Relaxed structures from a DFT study of the Ti-terminated rock-salt TiN(111) / MnP-type NiSi(010) junction

They can include metastable forms and reference structures, such as a clean host or a free molecule. Learned potentials proposed many of the starting structures, and made any amorphous part.

The stack (N60Ni57Si57Ti75), relaxed in r2SCAN under constraints:
249
Lattice="10.9652 0 0 0.2075 10.5021 0 0 0 36" pbc="T T F"
Ti 2.999 0.673 6.5
Ti 5.937 1.373 6.5
Ti 8.875 2.073 6.5
Ti 0.848 2.773 6.5
Ti 3.786 3.473 6.5
Ti 6.724 4.173 6.5
Ti 9.662 4.874 6.5
Ti 1.634 5.574 6.5
Ti 4.572 6.274 6.5
Ti 7.51 6.974 6.5
Ti 10.448 7.674 6.5
Ti 2.421 8.374 6.5
Ti 5.358 9.074 6.5
Ti 8.296 9.775 6.5
Ti 0.269 10.475 6.5
N 4.689 0.209 7.726
N 7.627 0.909 7.726
N 10.565 1.609 7.726
N 2.538 2.309 7.726
N 5.475 3.01 7.726
N 8.413 3.71 7.726
N 0.386 4.41 7.726
N 3.324 5.11 7.726
N 6.262 5.81 7.726
N 9.2 6.51 7.726
N 1.172 7.21 7.726
N 4.11 7.911 7.726
N 7.048 8.611 7.726
N 9.986 9.311 7.726
N 1.959 10.011 7.726
Ti 9.317 0.445 8.953
Ti 1.289 1.146 8.953
Ti 4.227 1.846 8.953
Ti 7.165 2.546 8.953
Ti 10.103 3.246 8.953
Ti 2.076 3.946 8.953
Ti 5.014 4.646 8.953
Ti 7.951 5.346 8.953
Ti 10.889 6.047 8.953
Ti 2.862 6.747 8.953
Ti 5.8 7.447 8.953
Ti 8.738 8.147 8.953
Ti 0.71 8.847 8.953
Ti 3.648 9.547 8.953
Ti 6.586 10.247 8.953
N 2.979 0.682 10.179
N 5.917 1.382 10.179
N 8.855 2.082 10.179
N 0.827 2.782 10.179
N 3.765 3.482 10.179
N 6.703 4.183 10.179
N 9.641 4.883 10.179
N 1.614 5.583 10.179
N 4.552 6.283 10.179
N 7.489 6.983 10.179
N 10.427 7.683 10.179
N 2.4 8.383 10.179
N 5.338 9.084 10.179
N 8.276 9.784 10.179
N 0.249 10.484 10.179
Ti 4.681 0.221 11.424
Ti 7.611 0.923 11.413
Ti 10.551 1.613 11.419
Ti 2.518 2.319 11.428
Ti 5.448 3.018 11.414
Ti 8.399 3.718 11.421
Ti 0.379 4.416 11.422
Ti 3.307 5.117 11.421
Ti 6.23 5.813 11.417
Ti 9.174 6.521 11.412
Ti 1.156 7.226 11.422
Ti 4.087 7.919 11.417
Ti 7.024 8.622 11.416
Ti 9.971 9.316 11.415
Ti 1.939 10.015 11.421
N 9.301 0.459 12.636
N 4.203 1.852 12.649
N 7.144 2.558 12.635
N 10.089 3.26 12.641
N 4.981 4.657 12.643
N 7.93 5.356 12.636
N 10.867 6.053 12.64
N 2.834 6.754 12.643
N 5.778 7.461 12.639
N 8.719 8.15 12.632
N 0.693 8.852 12.641
N 3.631 9.561 12.649
N 6.564 10.255 12.639
N 1.277 1.158 12.65
N 2.05 3.957 12.65
Ti 8.247 9.791 13.844
Ti 2.963 0.697 13.902
Ti 5.898 1.385 13.874
Ti 8.85 2.102 13.88
Ti 0.8 2.801 13.901
Ti 3.726 3.488 13.875
Ti 6.674 4.201 13.86
Ti 9.616 4.893 13.898
Ti 1.596 5.578 13.909
Ti 4.528 6.303 13.877
Ti 7.464 6.983 13.871
Ti 10.416 7.697 13.882
Ti 2.376 8.397 13.901
Ti 5.326 9.093 13.911
Ti 0.247 10.478 13.866
N 4.687 0.231 15.123
N 7.596 0.922 15.087
N 10.528 1.632 15.107
N 2.501 2.315 15.142
N 5.436 3.025 15.105
N 8.385 3.745 15.076
N 3.234 5.13 15.124
N 6.194 5.837 15.097
N 9.147 6.511 15.115
N 1.132 7.233 15.106
N 4.069 7.944 15.115
N 6.999 8.64 15.106
N 9.954 9.317 15.096
N 1.932 10.009 15.118
N 0.348 4.442 15.159
Ti 9.311 0.443 16.192
Ti 1.225 1.107 16.246
Ti 7.178 2.606 16.2
Ti 4.892 4.662 16.215
Ti 10.842 6.113 16.244
Ti 2.821 6.8 16.25
Ti 8.654 8.163 16.189
Ti 4.27 1.845 16.317
Ti 10.068 3.277 16.311
Ti 7.842 5.356 16.269
Ti 5.744 7.472 16.276
Ti 0.659 8.856 16.33
Ti 3.66 9.587 16.274
Ti 6.627 10.307 16.333
Ti 2.032 3.887 16.387
Ni 8.415 1.518 18.193
Si 7.559 7.118 18.226
Ni 2.619 1.413 18.276
Si 6.144 1.529 18.329
Ni 6.114 3.802 18.31
Si 0.553 2.467 18.39
Si 3.806 3.418 18.403
Si 8.524 3.948 18.397
Ni 3.026 5.526 18.352
Si 5.327 6.014 18.352
Si 1.108 6.885 18.437
Si 2.336 9.589 18.411
Si 8.649 9.668 18.354
Ni 10.649 0.256 18.5
Ni 10.685 4.853 18.515
Ni 9.905 7.75 18.497
Ni 4.854 10.412 18.541
Ni 4.116 7.963 18.555
Ni 7.006 0.11 20.008
Ni 7.147 5.47 20.011
Si 5.685 8.872 20.032
Si 9.405 6.151 20.1
Si 11.075 8.955 20.079
Si 9.294 1.158 20.224
Ni 7.653 2.79 20.211
Ni 2.281 2.925 20.226
Ni 2.235 8.057 20.241
Ni 7.918 8.064 20.203
Ni 1.438 0.163 20.306
Si 3.593 1.045 20.301
Si 3.771 6.371 20.333
Si 0.141 3.743 20.43
Ni 1.579 5.504 20.354
Si 5.582 3.731 20.461
Ni 4.935 0.046 21.824
Si 6.448 1.743 21.826
Si 8.295 4.464 21.795
Si 6.596 7.064 21.783
Ni 4.428 7.993 21.825
Ni 9.87 7.964 21.843
Si 8.423 9.74 21.79
Ni 10.395 0.087 21.877
Si 0.981 1.826 21.866
Ni 4.274 2.663 21.943
Ni 9.754 2.723 21.924
Si 2.883 4.449 21.875
Ni 5.07 5.395 21.923
Si 1.024 7.111 21.904
Si 2.935 9.68 21.853
Ni 10.497 5.378 21.964
Ni 1.488 0.163 23.523
Ni 6.974 0.164 23.503
Si 3.68 1.03 23.52
Si 9.145 1.053 23.526
Ni 7.714 2.802 23.521
Si 0.107 3.7 23.547
Si 5.59 3.697 23.539
Ni 1.611 5.432 23.52
Ni 7.083 5.433 23.515
Si 3.781 6.349 23.539
Si 9.228 6.343 23.548
Ni 2.339 8.074 23.536
Ni 7.81 8.077 23.483
Si 5.668 8.951 23.508
Si 11.129 8.95 23.514
Ni 2.247 2.797 23.55
Ni 4.93 0.102 25.175
Ni 10.412 0.102 25.175
Si 0.961 1.817 25.175
Si 6.444 1.817 25.175
Ni 4.29 2.719 25.175
Ni 9.772 2.719 25.175
Si 2.847 4.452 25.175
Si 8.33 4.452 25.175
Ni 5.034 5.353 25.175
Ni 10.516 5.353 25.175
Si 1.065 7.068 25.175
Si 6.548 7.068 25.175
Ni 4.393 7.97 25.175
Ni 9.876 7.97 25.175
Si 2.951 9.703 25.175
Si 8.434 9.703 25.175
Ni 1.492 0.168 26.832
Ni 6.975 0.168 26.832
Si 3.678 1.069 26.832
Si 9.161 1.069 26.832
Ni 2.236 2.802 26.832
Ni 7.719 2.802 26.832
Si 0.082 3.704 26.832
Si 5.564 3.704 26.832
Ni 1.596 5.419 26.832
Ni 7.078 5.419 26.832
Si 3.782 6.32 26.832
Si 9.265 6.32 26.832
Ni 2.34 8.053 26.832
Ni 7.822 8.053 26.832
Si 0.186 8.955 26.832
Si 5.668 8.955 26.832
Ni 4.93 0.102 28.488
Ni 10.412 0.102 28.488
Si 0.961 1.817 28.488
Si 6.444 1.817 28.488
Ni 4.29 2.719 28.488
Ni 9.772 2.719 28.488
Si 2.847 4.452 28.488
Si 8.33 4.452 28.488
Ni 5.034 5.353 28.488
Ni 10.516 5.353 28.488
Si 1.065 7.068 28.488
Si 6.548 7.068 28.488
Ni 4.393 7.97 28.488
Ni 9.876 7.97 28.488
Si 2.951 9.703 28.488
Si 8.434 9.703 28.488

The stack (N60Ni59Si59Ti75), relaxed in r2SCAN under constraints:
253
Lattice="10.9652 0 0 0.2075 10.5021 0 0 0 36" pbc="T T F"
Ti 2.999 0.673 6.5
Ti 5.937 1.373 6.5
Ti 8.875 2.073 6.5
Ti 0.848 2.773 6.5
Ti 3.786 3.473 6.5
Ti 6.724 4.173 6.5
Ti 9.662 4.874 6.5
Ti 1.634 5.574 6.5
Ti 4.572 6.274 6.5
Ti 7.51 6.974 6.5
Ti 10.448 7.674 6.5
Ti 2.421 8.374 6.5
Ti 5.358 9.074 6.5
Ti 8.296 9.775 6.5
Ti 0.269 10.475 6.5
N 4.689 0.209 7.726
N 7.627 0.909 7.726
N 10.565 1.609 7.726
N 2.538 2.309 7.726
N 5.475 3.01 7.726
N 8.413 3.71 7.726
N 0.386 4.41 7.726
N 3.324 5.11 7.726
N 6.262 5.81 7.726
N 9.2 6.51 7.726
N 1.172 7.21 7.726
N 4.11 7.911 7.726
N 7.048 8.611 7.726
N 9.986 9.311 7.726
N 1.959 10.011 7.726
Ti 9.317 0.445 8.953
Ti 1.289 1.146 8.953
Ti 4.227 1.846 8.953
Ti 7.165 2.546 8.953
Ti 10.103 3.246 8.953
Ti 2.076 3.946 8.953
Ti 5.014 4.646 8.953
Ti 7.951 5.346 8.953
Ti 10.889 6.047 8.953
Ti 2.862 6.747 8.953
Ti 5.8 7.447 8.953
Ti 8.738 8.147 8.953
Ti 0.71 8.847 8.953
Ti 3.648 9.547 8.953
Ti 6.586 10.247 8.953
N 2.979 0.682 10.179
N 5.917 1.382 10.179
N 8.855 2.082 10.179
N 0.827 2.782 10.179
N 3.765 3.482 10.179
N 6.703 4.183 10.179
N 9.641 4.883 10.179
N 1.614 5.583 10.179
N 4.552 6.283 10.179
N 7.489 6.983 10.179
N 10.427 7.683 10.179
N 2.4 8.383 10.179
N 5.338 9.084 10.179
N 8.276 9.784 10.179
N 0.249 10.484 10.179
Ti 4.663 0.22 11.422
Ti 7.599 0.918 11.414
Ti 10.55 1.619 11.417
Ti 2.524 2.329 11.424
Ti 5.452 3.019 11.414
Ti 8.39 3.718 11.425
Ti 0.367 4.408 11.426
Ti 3.309 5.121 11.422
Ti 6.245 5.821 11.43
Ti 9.186 6.519 11.418
Ti 1.161 7.21 11.43
Ti 4.091 7.917 11.415
Ti 7.028 8.622 11.408
Ti 9.97 9.324 11.413
Ti 1.937 10.023 11.423
N 9.302 0.457 12.63
N 1.267 1.159 12.646
N 4.204 1.863 12.644
N 7.146 2.561 12.644
N 4.998 4.661 12.648
N 7.947 5.345 12.643
N 5.777 7.46 12.637
N 8.722 8.144 12.625
N 0.693 8.854 12.641
N 3.615 9.564 12.644
N 6.557 10.265 12.627
N 10.087 3.254 12.651
N 2.049 3.965 12.654
N 10.875 6.043 12.654
N 2.833 6.758 12.654
Ti 8.24 9.789 13.832
Ti 2.949 0.714 13.899
Ti 5.903 1.393 13.869
Ti 8.842 2.088 13.869
Ti 0.817 2.785 13.906
Ti 3.745 3.51 13.874
Ti 6.702 4.193 13.9
Ti 9.62 4.889 13.914
Ti 1.601 5.587 13.92
Ti 4.504 6.313 13.871
Ti 7.469 6.966 13.856
Ti 10.433 7.682 13.885
Ti 2.372 8.395 13.894
Ti 5.322 9.106 13.858
Ti 0.246 10.478 13.9
N 9.956 9.306 15.048
N 4.624 0.25 15.109
N 7.573 0.902 15.068
N 10.527 1.606 15.1
N 2.501 2.356 15.137
N 5.439 3.046 15.12
N 8.355 3.71 15.141
N 3.281 5.153 15.136
N 6.268 5.847 15.082
N 9.172 6.488 15.128
N 1.126 7.236 15.135
N 4.049 7.936 15.117
N 7.019 8.65 15.068
N 1.91 10.051 15.133
N 0.349 4.408 15.158
Ti 8.705 8.139 16.133
Ti 9.252 0.412 16.175
Ti 5.03 4.761 16.204
Ti 5.785 7.528 16.187
Ti 3.574 9.562 16.243
Ti 1.247 1.22 16.313
Ti 4.184 1.911 16.254
Ti 7.093 2.493 16.282
Ti 10.054 3.215 16.277
Ti 2.069 3.977 16.316
Ti 10.872 6.037 16.315
Ti 2.783 6.782 16.343
Ti 0.693 8.872 16.332
Ti 6.479 10.298 16.309
Ti 7.961 5.308 16.446
Si 6.308 3.931 18.237
Ni 3.703 0.404 18.35
Si 7.816 0.606 18.337
Si 0.553 2.842 18.297
Ni 4.35 6.703 18.339
Ni 7.484 8.815 18.257
Si 5.128 8.958 18.311
Si 9.906 9.132 18.256
Ni 10.209 1.014 18.418
Si 5.645 1.559 18.427
Si 9.857 4.699 18.41
Si 6.663 6.709 18.385
Ni 9.288 6.919 18.429
Si 3.969 4.436 18.466
Si 0.752 7.357 18.547
Ni 8.383 2.861 18.633
Ni 2.718 8.574 18.578
Si 1.439 0.154 18.67
Ni 2.699 2.641 18.713
Ni 1.933 5.428 18.666
Ni 7.818 5.16 19.346
Ni 8.836 9.843 20.083
Ni 4.796 2.899 20.228
Ni 10.316 3.097 20.311
Ni 5.489 5.481 20.33
Si 3.274 6.439 20.339
Si 1.544 3.835 20.383
Ni 11.018 5.605 20.357
Ni 10.471 8.121 20.438
Ni 5.219 0.344 20.489
Si 3.107 1.211 20.505
Si 8.802 1.472 20.494
Ni 4.666 8.243 20.455
Si 1.621 9.022 20.541
Si 6.807 9.033 20.49
Si 6.926 3.626 20.621
Ni 10.943 0.266 20.651
Si 8.942 6.525 20.688
Si 0.507 2.018 22.045
Si 4.275 4.553 22.019
Si 6.031 7.158 21.993
Ni 7.41 0.22 22.089
Si 5.907 1.902 22.063
Ni 2.726 2.885 22.09
Si 9.771 4.561 22.087
Ni 2.111 5.449 22.068
Ni 7.529 5.416 22.056
Si 0.631 7.155 22.136
Ni 8.239 8.116 22.131
Si 4.246 9.815 22.131
Ni 1.931 0.233 22.21
Ni 8.221 2.828 22.239
Ni 2.807 8.032 22.174
Si 9.82 9.749 22.166
Ni 10.859 0.319 23.748
Ni 5.491 5.563 23.738
Si 8.795 6.426 23.74
Ni 5.375 0.3 23.767
Si 3.237 1.229 23.786
Si 8.714 1.164 23.776
Ni 4.752 2.933 23.755
Ni 10.252 2.926 23.784
Si 1.462 3.82 23.759
Si 6.907 3.831 23.795
Ni 10.984 5.544 23.784
Si 3.348 6.408 23.774
Ni 4.853 8.15 23.753
Ni 10.317 8.139 23.786
Si 1.53 9.046 23.781
Si 7.01 9.071 23.777
Ni 1.957 0.208 25.423
Ni 7.439 0.208 25.423
Si 0.514 1.941 25.423
Si 5.997 1.941 25.423
Ni 2.701 2.842 25.423
Ni 8.183 2.842 25.423
Si 4.215 4.557 25.423
Si 9.697 4.557 25.423
Ni 2.06 5.459 25.423
Ni 7.543 5.459 25.423
Si 0.618 7.192 25.423
Si 6.101 7.192 25.423
Ni 2.804 8.093 25.423
Ni 8.287 8.093 25.423
Si 4.318 9.808 25.423
Si 9.801 9.808 25.423
Ni 5.386 0.291 27.079
Ni 10.868 0.291 27.079
Si 3.231 1.193 27.079
Si 8.714 1.193 27.079
Ni 4.745 2.908 27.079
Ni 10.228 2.908 27.079
Si 1.449 3.809 27.079
Si 6.932 3.809 27.079
Ni 5.489 5.542 27.079
Ni 10.972 5.542 27.079
Si 3.335 6.444 27.079
Si 8.818 6.444 27.079
Ni 4.849 8.159 27.079
Ni 10.332 8.159 27.079
Si 1.553 9.06 27.079
Si 7.035 9.06 27.079
Ni 1.957 0.208 28.736
Ni 7.439 0.208 28.736
Si 0.514 1.941 28.736
Si 5.997 1.941 28.736
Ni 2.701 2.842 28.736
Ni 8.183 2.842 28.736
Si 4.215 4.557 28.736
Si 9.697 4.557 28.736
Ni 2.06 5.459 28.736
Ni 7.543 5.459 28.736
Si 0.618 7.192 28.736
Si 6.101 7.192 28.736
Ni 2.804 8.093 28.736
Ni 8.287 8.093 28.736
Si 4.318 9.808 28.736
Si 9.801 9.808 28.736

The stack (N60Ni56Si56Ti75), relaxed in r2SCAN under constraints:
247
Lattice="10.9652 0 0 0.2075 10.5021 0 0 0 36" pbc="T T F"
Ti 2.999 0.673 6.5
Ti 5.937 1.373 6.5
Ti 8.875 2.073 6.5
Ti 0.848 2.773 6.5
Ti 3.786 3.473 6.5
Ti 6.724 4.173 6.5
Ti 9.662 4.874 6.5
Ti 1.634 5.574 6.5
Ti 4.572 6.274 6.5
Ti 7.51 6.974 6.5
Ti 10.448 7.674 6.5
Ti 2.421 8.374 6.5
Ti 5.358 9.074 6.5
Ti 8.296 9.775 6.5
Ti 0.269 10.475 6.5
N 4.689 0.209 7.726
N 7.627 0.909 7.726
N 10.565 1.609 7.726
N 2.538 2.309 7.726
N 5.475 3.01 7.726
N 8.413 3.71 7.726
N 0.386 4.41 7.726
N 3.324 5.11 7.726
N 6.262 5.81 7.726
N 9.2 6.51 7.726
N 1.172 7.21 7.726
N 4.11 7.911 7.726
N 7.048 8.611 7.726
N 9.986 9.311 7.726
N 1.959 10.011 7.726
Ti 9.317 0.445 8.953
Ti 1.289 1.146 8.953
Ti 4.227 1.846 8.953
Ti 7.165 2.546 8.953
Ti 10.103 3.246 8.953
Ti 2.076 3.946 8.953
Ti 5.014 4.646 8.953
Ti 7.951 5.346 8.953
Ti 10.889 6.047 8.953
Ti 2.862 6.747 8.953
Ti 5.8 7.447 8.953
Ti 8.738 8.147 8.953
Ti 0.71 8.847 8.953
Ti 3.648 9.547 8.953
Ti 6.586 10.247 8.953
N 2.979 0.682 10.179
N 5.917 1.382 10.179
N 8.855 2.082 10.179
N 0.827 2.782 10.179
N 3.765 3.482 10.179
N 6.703 4.183 10.179
N 9.641 4.883 10.179
N 1.614 5.583 10.179
N 4.552 6.283 10.179
N 7.489 6.983 10.179
N 10.427 7.683 10.179
N 2.4 8.383 10.179
N 5.338 9.084 10.179
N 8.276 9.784 10.179
N 0.249 10.484 10.179
Ti 4.672 0.221 11.423
Ti 7.61 0.915 11.427
Ti 10.539 1.618 11.426
Ti 2.525 2.32 11.428
Ti 5.444 3.017 11.405
Ti 8.395 3.72 11.422
Ti 0.367 4.413 11.415
Ti 3.303 5.11 11.415
Ti 6.257 5.821 11.419
Ti 9.179 6.516 11.416
Ti 1.159 7.217 11.414
Ti 4.092 7.922 11.416
Ti 7.026 8.616 11.411
Ti 9.971 9.33 11.423
Ti 1.939 10.025 11.424
N 9.306 0.465 12.646
N 4.199 1.845 12.646
N 7.14 2.552 12.637
N 10.081 3.252 12.644
N 2.05 3.946 12.645
N 4.987 4.647 12.634
N 7.927 5.353 12.63
N 10.878 6.059 12.631
N 2.843 6.759 12.636
N 5.772 7.459 12.634
N 8.72 8.164 12.626
N 0.703 8.872 12.639
N 3.63 9.56 12.649
N 6.553 10.253 12.64
N 1.27 1.159 12.654
Ti 9.602 4.899 13.85
Ti 0.014 0.006 13.915
Ti 2.958 0.681 13.927
Ti 5.877 1.385 13.889
Ti 8.839 2.082 13.897
Ti 0.793 2.79 13.909
Ti 3.735 3.462 13.903
Ti 6.693 4.202 13.869
Ti 1.606 5.575 13.87
Ti 4.535 6.291 13.869
Ti 7.458 6.98 13.854
Ti 10.441 7.713 13.85
Ti 2.378 8.396 13.894
Ti 5.325 9.078 13.899
Ti 8.25 9.829 13.854
N 4.644 0.219 15.132
N 7.557 0.925 15.111
N 2.485 2.318 15.135
N 5.413 3.021 15.081
N 8.343 3.761 15.113
N 0.353 4.418 15.114
N 3.299 5.09 15.071
N 6.244 5.836 15.106
N 9.163 6.528 15.075
N 1.155 7.236 15.094
N 4.092 7.894 15.121
N 6.995 8.621 15.091
N 9.989 9.385 15.115
N 1.922 10.046 15.144
N 10.484 1.644 15.19
Ti 8.746 8.196 16.054
Ti 7.071 2.57 16.178
Ti 5.015 4.668 16.18
Ti 10.889 6.076 16.176
Ti 2.847 6.695 16.207
Ti 9.21 0.517 16.345
Ti 1.215 1.197 16.301
Ti 9.977 3.328 16.273
Ti 2.051 3.958 16.328
Ti 5.808 7.446 16.315
Ti 0.723 8.865 16.328
Ti 3.627 9.498 16.293
Ti 6.508 10.23 16.287
Ti 4.196 1.876 16.351
Ti 7.935 5.418 16.383
Ni 10.036 7.586 18.128
Si 8.269 2.627 18.326
Si 9.905 5.17 18.327
Si 7.792 7.802 18.323
Si 2.586 8.006 18.319
Ni 2.153 10.3 18.316
Si 4.331 0.209 18.436
Ni 6.555 1.056 18.416
Si 2.404 2.322 18.431
Ni 0.474 3.508 18.422
Ni 5.891 3.59 18.39
Si 4.163 5.443 18.356
Ni 1.177 6.183 18.415
Ni 6.4 6.067 18.537
Ni 5.81 8.884 18.515
Si 10.715 10.034 18.473
Ni 8.898 0.904 19.734
Si 7.324 9.867 19.927
Si 10.97 1.946 20.02
Si 5.263 1.979 20.026
Ni 3.777 3.687 20.003
Si 7.222 4.49 19.983
Si 1.638 4.565 20.041
Ni 8.658 6.264 19.96
Si 5.198 7.241 20.028
Ni 9.389 3.611 20.052
Ni 3.066 6.359 20.119
Si 10.903 7.159 20.15
Ni 3.755 9.014 20.057
Ni 3.083 1.071 20.223
Ni 9.417 8.901 20.157
Si 1.623 9.921 20.39
Si 8.092 2.624 21.646
Ni 6.576 6.205 21.599
Ni 5.965 8.85 21.628
Si 9.805 0.083 21.686
Ni 6.547 0.966 21.666
Si 2.559 2.767 21.724
Ni 5.902 3.582 21.662
Si 4.4 5.293 21.672
Si 9.875 5.322 21.684
Si 8.089 7.906 21.682
Si 4.374 0.084 21.754
Ni 0.39 3.614 21.78
Ni 1.109 6.182 21.795
Si 2.601 7.954 21.762
Ni 1.036 1.074 21.856
Ni 0.43 8.768 21.861
Si 5.295 1.952 23.345
Si 7.112 4.578 23.334
Si 5.394 7.191 23.323
Si 7.216 9.828 23.336
Ni 8.541 1.037 23.361
Ni 3.099 1.068 23.387
Si 10.677 1.967 23.417
Ni 3.84 3.688 23.382
Ni 9.265 3.697 23.364
Si 1.683 4.572 23.41
Ni 3.191 6.292 23.363
Ni 8.615 6.281 23.36
Si 10.776 7.149 23.416
Ni 3.933 8.921 23.38
Ni 9.356 8.92 23.359
Si 1.794 9.836 23.406
Si 4.316 0.072 25.023
Si 9.798 0.072 25.023
Ni 1.019 0.974 25.023
Ni 6.502 0.974 25.023
Si 2.533 2.689 25.023
Si 8.016 2.689 25.023
Ni 0.379 3.59 25.023
Ni 5.862 3.59 25.023
Si 4.419 5.323 25.023
Si 9.902 5.323 25.023
Ni 1.123 6.225 25.023
Ni 6.606 6.225 25.023
Si 2.637 7.94 25.023
Si 8.12 7.94 25.023
Ni 0.483 8.841 25.023
Ni 5.965 8.841 25.023
Ni 3.064 1.039 26.68
Ni 8.547 1.039 26.68
Si 5.25 1.941 26.68
Si 10.733 1.941 26.68
Ni 3.808 3.674 26.68
Ni 9.291 3.674 26.68
Si 1.654 4.575 26.68
Si 7.137 4.575 26.68
Ni 3.168 6.29 26.68
Ni 8.65 6.29 26.68
Si 5.354 7.192 26.68
Si 10.837 7.192 26.68
Ni 3.912 8.925 26.68
Ni 9.394 8.925 26.68
Si 1.758 9.826 26.68
Si 7.24 9.826 26.68
Si 4.316 0.072 28.336
Si 9.798 0.072 28.336
Ni 1.019 0.974 28.336
Ni 6.502 0.974 28.336
Si 2.533 2.689 28.336
Si 8.016 2.689 28.336
Ni 0.379 3.59 28.336
Ni 5.862 3.59 28.336
Si 4.419 5.323 28.336
Si 9.902 5.323 28.336
Ni 1.123 6.225 28.336
Ni 6.606 6.225 28.336
Si 2.637 7.94 28.336
Si 8.12 7.94 28.336
Ni 0.483 8.841 28.336
Ni 5.965 8.841 28.336
